Relaxed structures: F-43m CdTe(100) on I4/mmm Ba2ZnN2(001)

4 cells of CdTe(100) on 5 of Ba2ZnN2(001), with [01-1] along [2-10]; the film is strained by +0.4% and +0.4% in the plane and −0.5% along its normal. The learned potential PET-MAD placed the film on the substrate, for up to three pairs of terminations. DFT then relaxed up to 6 Å on each side of the interface, with the rest of the substrate held and the rest of the film rigid, and the same atoms of each slab alone.

The interface (40 Ba, 28 Cd, 40 N, 28 Te and 20 Zn atoms), relaxed in r2SCAN+rVV10:
156
Lattice="4.1458 8.2916 0 -8.2916 4.1458 0 0 0 60.48" pbc="T T F"
Ba -8.281 4.144 7.133
Ba -4.135 4.144 7.133
Ba 0.011 4.144 7.133
Ba -4.135 8.29 7.133
Ba 0.011 8.29 7.133
N -2.063 2.071 7.52
N -6.208 6.216 7.52
N -2.063 6.216 7.52
N 2.083 6.216 7.52
N -2.063 10.362 7.52
Zn -2.07 2.073 9.325
Zn -6.216 6.219 9.325
Zn -2.07 6.219 9.325
Zn 2.076 6.219 9.325
Zn -2.07 10.364 9.325
N -2.077 2.079 11.143
N -6.223 6.224 11.143
N -2.077 6.224 11.143
N 2.069 6.224 11.143
N -2.077 10.37 11.143
Ba -4.148 4.145 11.283
Ba -0.003 4.145 11.283
Ba -4.149 8.291 11.283
Ba -0.003 8.291 11.283
Ba 4.143 8.291 11.283
Ba -2.073 2.073 13.717
Ba -6.219 6.219 13.717
Ba -2.073 6.219 13.717
Ba 2.073 6.219 13.717
Ba -2.073 10.364 13.717
N 0 0 13.899
N -4.146 4.146 13.899
N 0 4.146 13.899
N -4.146 8.291 13.899
N 0 8.291 13.899
Zn 0 0 15.723
Zn -4.146 4.146 15.723
Zn 0 4.146 15.723
Zn -4.146 8.291 15.723
Zn 0 8.291 15.723
N 0 0 17.547
N -4.146 4.146 17.547
N 0 4.146 17.547
N -4.146 8.291 17.547
N 0 8.291 17.547
Ba -2.073 2.073 17.729
Ba -6.219 6.219 17.729
Ba -2.073 6.219 17.729
Ba 2.073 6.219 17.729
Ba -2.073 10.364 17.729
Ba 0 0 20.174
Ba -4.146 4.146 20.174
Ba 0 4.146 20.174
Ba -4.146 8.292 20.174
Ba 0 8.292 20.174
N -2.073 2.073 20.356
N -6.219 6.219 20.356
N -2.073 6.219 20.356
N 2.073 6.219 20.356
N -2.073 10.364 20.356
Zn -2.073 2.073 22.18
Zn -6.219 6.219 22.18
Zn -2.073 6.219 22.18
Zn 2.073 6.219 22.18
Zn -2.073 10.364 22.18
N -2.073 2.073 24.004
N -6.219 6.219 24.004
N -2.073 6.219 24.004
N 2.073 6.219 24.004
N -2.073 10.364 24.004
Ba 0 0 24.186
Ba -4.146 4.146 24.186
Ba 0 4.146 24.186
Ba -4.146 8.291 24.186
Ba 0 8.291 24.186
Ba -6.203 6.205 26.624
Ba -2.066 6.192 26.65
N -0.066 0.045 26.721
Ba -2.047 2.051 26.654
N -4.172 4.271 26.712
Ba 2.092 6.209 26.664
N -0.073 8.372 26.676
Ba -2.056 10.363 26.669
N -0.02 4.164 26.977
N -4.157 8.328 27.03
Zn -4.053 3.997 28.498
Zn 0.06 8.196 28.463
Zn -4.079 12.401 28.53
Zn 0.102 4.027 28.781
Zn -3.986 8.211 28.828
N -3.995 3.576 30.233
N 0.362 7.844 30.186
N -3.84 12.193 30.293
N 0.52 4.002 30.573
Ba -5.957 5.949 30.618
N -3.778 7.868 30.627
Ba 2.309 6.168 30.725
Ba -1.657 6.158 30.815
Ba -2.35 1.622 30.945
Ba -1.95 10.533 30.95
Cd 0.04 3.563 32.605
Cd -3.687 8.291 32.739
Te -2.498 4.114 33.743
Te -0.791 8.246 33.671
Te -4.841 10.572 33.943
Te -6.279 6.265 33.986
Cd -3.613 1.954 35.33
Cd -1.518 6.17 35.448
Cd -7.598 4.205 35.527
Cd -5.586 8.47 35.684
Te -1.495 1.058 37.044
Te -5.55 3.092 37.092
Te -3.518 7.262 37.148
Te 0.523 5.234 37.153
Cd -0.441 3.129 38.73
Cd -4.587 5.202 38.73
Cd 1.631 7.275 38.73
Cd -2.514 9.348 38.73
Te -2.514 4.166 40.354
Te -6.66 6.239 40.354
Te -0.442 8.312 40.354
Te -4.587 10.384 40.354
Cd -3.551 2.093 41.977
Cd -7.697 4.166 41.977
Cd -1.478 6.239 41.977
Cd -5.624 8.312 41.977
Te -1.478 1.056 43.601
Te -5.624 3.129 43.601
Te 0.595 5.202 43.601
Te -3.551 7.275 43.601
Cd -0.441 3.129 45.225
Cd -4.587 5.202 45.225
Cd 1.631 7.275 45.225
Cd -2.514 9.348 45.225
Te -2.514 4.166 46.848
Te -6.66 6.239 46.848
Te -0.442 8.312 46.848
Te -4.587 10.384 46.848
Cd -3.551 2.093 48.472
Cd -7.697 4.166 48.472
Cd -1.478 6.239 48.472
Cd -5.624 8.312 48.472
Te -1.492 1.063 50.087
Te -5.612 3.122 50.087
Te 0.606 5.195 50.087
Te -3.565 7.281 50.087
Cd -0.443 3.129 51.727
Cd -4.593 5.203 51.726
Cd 1.626 7.276 51.726
Cd -2.516 9.347 51.727
Cd -3.548 2.101 53.411
Te -2.375 4.455 53.391
Te -6.801 5.966 53.399
Te -0.582 8.039 53.399
Cd -5.621 8.32 53.411
Te -4.448 10.673 53.391

The strained slab of F-43m CdTe(100) alone (28 Cd and 28 Te atoms), relaxed in r2SCAN+rVV10:
56
Lattice="4.1458 8.2916 0 -8.2916 4.1458 0 0 0 33.6" pbc="T T F"
Cd -0.401 3.142 6.97
Te -2.761 4.332 7.007
Te -6.324 6.112 7.005
Te -0.105 8.186 7.005
Cd -2.47 9.368 6.971
Te -4.835 10.55 7.006
Cd -3.505 2.113 8.673
Cd -7.651 4.185 8.672
Cd -1.431 6.258 8.673
Cd -5.579 8.33 8.672
Te -1.424 1.09 10.316
Te -5.585 3.133 10.316
Te 0.634 5.206 10.316
Te -3.497 7.309 10.315
Cd -0.393 3.147 11.931
Cd -4.539 5.22 11.931
Cd 1.68 7.293 11.931
Cd -2.466 9.366 11.931
Te -2.466 4.183 13.555
Te -6.612 6.256 13.555
Te -0.393 8.329 13.555
Te -4.539 10.402 13.555
Cd -3.503 2.111 15.179
Cd -7.648 4.183 15.179
Cd -1.43 6.256 15.179
Cd -5.575 8.329 15.179
Te -1.43 1.074 16.802
Te -5.575 3.147 16.802
Te 0.643 5.22 16.802
Te -3.503 7.293 16.802
Cd -0.393 3.147 18.426
Cd -4.539 5.22 18.426
Cd 1.68 7.293 18.426
Cd -2.466 9.366 18.426
Te -2.466 4.183 20.05
Te -6.612 6.256 20.05
Te -0.393 8.329 20.05
Te -4.539 10.402 20.05
Cd -3.503 2.111 21.674
Cd -7.648 4.183 21.674
Cd -1.43 6.256 21.674
Cd -5.575 8.329 21.674
Te -1.444 1.08 23.289
Te -5.564 3.14 23.289
Te 0.655 5.213 23.289
Te -3.517 7.299 23.289
Cd -0.395 3.146 24.928
Cd -4.545 5.221 24.927
Cd 1.674 7.294 24.927
Cd -2.468 9.365 24.928
Cd -3.5 2.119 26.612
Te -2.327 4.472 26.593
Te -6.752 5.984 26.6
Te -0.534 8.057 26.6
Cd -5.573 8.337 26.612
Te -4.399 10.691 26.593

The interface (40 Ba, 28 Cd, 40 N, 28 Te and 20 Zn atoms), relaxed in r2SCAN+rVV10:
156
Lattice="4.1458 8.2916 0 -8.2916 4.1458 0 0 0 64" pbc="T T F"
Ba -8.281 4.144 7.079
Ba -4.135 4.144 7.079
Ba 0.011 4.144 7.079
Ba -4.135 8.29 7.079
Ba 0.011 8.29 7.079
N -2.063 2.071 7.466
N -6.208 6.216 7.466
N -2.063 6.216 7.466
N 2.083 6.216 7.466
N -2.063 10.362 7.466
Zn -2.07 2.073 9.271
Zn -6.216 6.219 9.271
Zn -2.07 6.219 9.271
Zn 2.076 6.219 9.271
Zn -2.07 10.364 9.271
N -2.077 2.079 11.088
N -6.223 6.224 11.088
N -2.077 6.224 11.088
N 2.069 6.224 11.088
N -2.077 10.37 11.088
Ba -4.148 4.145 11.229
Ba -0.003 4.145 11.229
Ba -4.149 8.291 11.229
Ba -0.003 8.291 11.229
Ba 4.143 8.291 11.229
Ba -2.073 2.073 13.663
Ba -6.219 6.219 13.663
Ba -2.073 6.219 13.663
Ba 2.073 6.219 13.663
Ba -2.073 10.364 13.663
N 0 0 13.845
N -4.146 4.146 13.845
N 0 4.146 13.845
N -4.146 8.291 13.845
N 0 8.291 13.845
Zn 0 0 15.669
Zn -4.146 4.146 15.669
Zn 0 4.146 15.669
Zn -4.146 8.291 15.669
Zn 0 8.291 15.669
N 0 0 17.493
N -4.146 4.146 17.493
N 0 4.146 17.493
N -4.146 8.291 17.493
N 0 8.291 17.493
Ba -2.073 2.073 17.675
Ba -6.219 6.219 17.675
Ba -2.073 6.219 17.675
Ba 2.073 6.219 17.675
Ba -2.073 10.364 17.675
Ba 0 0 20.12
Ba -4.146 4.146 20.12
Ba 0 4.146 20.12
Ba -4.146 8.292 20.12
Ba 0 8.292 20.12
N -2.073 2.073 20.302
N -6.219 6.219 20.302
N -2.073 6.219 20.302
N 2.073 6.219 20.302
N -2.073 10.364 20.302
Zn -2.073 2.073 22.126
Zn -6.219 6.219 22.126
Zn -2.073 6.219 22.126
Zn 2.073 6.219 22.126
Zn -2.073 10.364 22.126
N -2.073 2.073 23.95
N -6.219 6.219 23.95
N -2.073 6.219 23.95
N 2.073 6.219 23.95
N -2.073 10.364 23.95
Ba 0 0 24.132
Ba -4.146 4.146 24.132
Ba 0 4.146 24.132
Ba -4.146 8.291 24.132
Ba 0 8.291 24.132
Ba -2.059 2.103 26.609
Ba -6.216 6.245 26.581
Ba -2.084 6.235 26.586
Ba 2.082 6.231 26.59
Ba -2.079 10.393 26.589
N -4.123 4.071 26.721
N 0.004 4.081 26.701
N -4.138 8.242 26.72
N -4.162 12.363 26.703
N -0.022 8.238 26.951
Zn 0 0.114 28.51
Zn -4.151 4.227 28.531
Zn -0.017 4.299 28.506
Zn -4.109 8.44 28.529
Zn 0.004 8.438 28.739
N 0.09 0.42 30.285
N -4.245 4.603 30.296
N -0.055 4.647 30.275
N -4.124 8.746 30.309
N 0.214 9.065 30.466
Ba -6.149 6.393 30.629
Ba -2.261 6.241 30.714
Ba 2.115 6.23 30.752
Ba -2.158 10.777 30.824
Ba -1.709 2.272 30.963
Te -0.159 8.412 32.427
Te 0.735 1.964 33.739
Cd -0.227 9.483 35.119
Cd -1.518 7.102 35.418
Cd -8.036 4.414 35.826
Cd -6.511 7.632 35.755
Te -4.069 7.059 36.926
Te -1.896 11.162 36.924
Te -0.102 5.079 37.009
Te 1.991 9.207 37.012
Cd -1.039 2.961 38.629
Cd -5.149 5.017 38.597
Cd 1.058 7.079 38.627
Cd -3.115 9.174 38.587
Te -3.095 3.991 40.23
Te -7.241 6.064 40.23
Te -1.022 8.136 40.23
Te -5.168 10.209 40.23
Cd -2.058 6.064 41.854
Cd -6.204 8.136 41.854
Cd 0.014 10.209 41.854
Cd -4.131 12.282 41.854
Te 0.014 5.027 43.478
Te -4.131 7.1 43.478
Te 2.087 9.173 43.478
Te -2.059 11.246 43.478
Cd -1.022 2.954 45.102
Cd -5.168 5.027 45.102
Cd 1.051 7.1 45.102
Cd -3.095 9.173 45.102
Te -3.095 3.991 46.725
Te -7.241 6.064 46.725
Te -1.022 8.136 46.725
Te -5.168 10.209 46.725
Cd -2.058 6.064 48.349
Cd -6.204 8.136 48.349
Cd 0.014 10.209 48.349
Cd -4.131 12.282 48.349
Te 0.014 5.027 49.973
Te -4.131 7.1 49.973
Te 2.087 9.173 49.973
Te -2.059 11.246 49.973
Cd -1.014 2.975 51.584
Cd -5.176 5.005 51.587
Cd 1.042 7.078 51.587
Cd -3.087 9.194 51.584
Te -3.089 3.999 53.227
Te -7.238 6.076 53.223
Te -1.019 8.149 53.223
Te -5.162 10.218 53.227
Cd -2.591 6.351 54.73
Cd -5.664 7.882 54.736
Cd 3.627 8.424 54.73
Cd 0.555 9.955 54.736
Te -4.158 7.05 56.795
Te 2.061 9.123 56.795

The strained slab of F-43m CdTe(100) alone (28 Cd and 28 Te atoms), relaxed in r2SCAN+rVV10:
56
Lattice="4.1458 8.2916 0 -8.2916 4.1458 0 0 0 38.4" pbc="T T F"
Te -7.21 6.103 7.5
Te -0.994 8.177 7.5
Cd -7.977 4.574 9.554
Cd -1.757 6.646 9.554
Cd -6.439 7.631 9.553
Cd -0.223 9.705 9.553
Te 0.047 5.065 11.075
Te -4.099 7.138 11.081
Te 2.119 9.211 11.081
Te -2.027 11.284 11.076
Cd -1.005 3.002 12.712
Cd -5.116 5.053 12.712
Cd 1.103 7.125 12.712
Cd -3.077 9.221 12.712
Te -3.062 4.025 14.329
Te -7.207 6.098 14.329
Te -0.989 8.171 14.329
Te -5.134 10.243 14.329
Cd -2.025 6.098 15.953
Cd -6.171 8.171 15.953
Cd 0.048 10.243 15.953
Cd -4.098 12.316 15.953
Te 0.048 5.061 17.576
Te -4.098 7.134 17.576
Te 2.121 9.207 17.576
Te -2.025 11.28 17.576
Cd -0.989 2.988 19.2
Cd -5.134 5.061 19.2
Cd 1.084 7.134 19.2
Cd -3.062 9.207 19.2
Te -3.062 4.025 20.824
Te -7.207 6.098 20.824
Te -0.989 8.171 20.824
Te -5.134 10.243 20.824
Cd -2.025 6.098 22.447
Cd -6.171 8.171 22.447
Cd 0.048 10.243 22.447
Cd -4.098 12.316 22.447
Te 0.048 5.061 24.071
Te -4.098 7.134 24.071
Te 2.121 9.207 24.071
Te -2.025 11.28 24.071
Cd -0.98 3.009 25.682
Cd -5.143 5.039 25.685
Cd 1.076 7.112 25.685
Cd -3.053 9.228 25.682
Te -3.056 4.033 27.325
Te -7.204 6.11 27.321
Te -0.986 8.183 27.321
Te -5.129 10.252 27.325
Cd -2.558 6.385 28.828
Cd -5.63 7.916 28.835
Cd 3.661 8.458 28.828
Cd 0.588 9.989 28.835
Te -4.124 7.084 30.894
Te 2.094 9.157 30.894
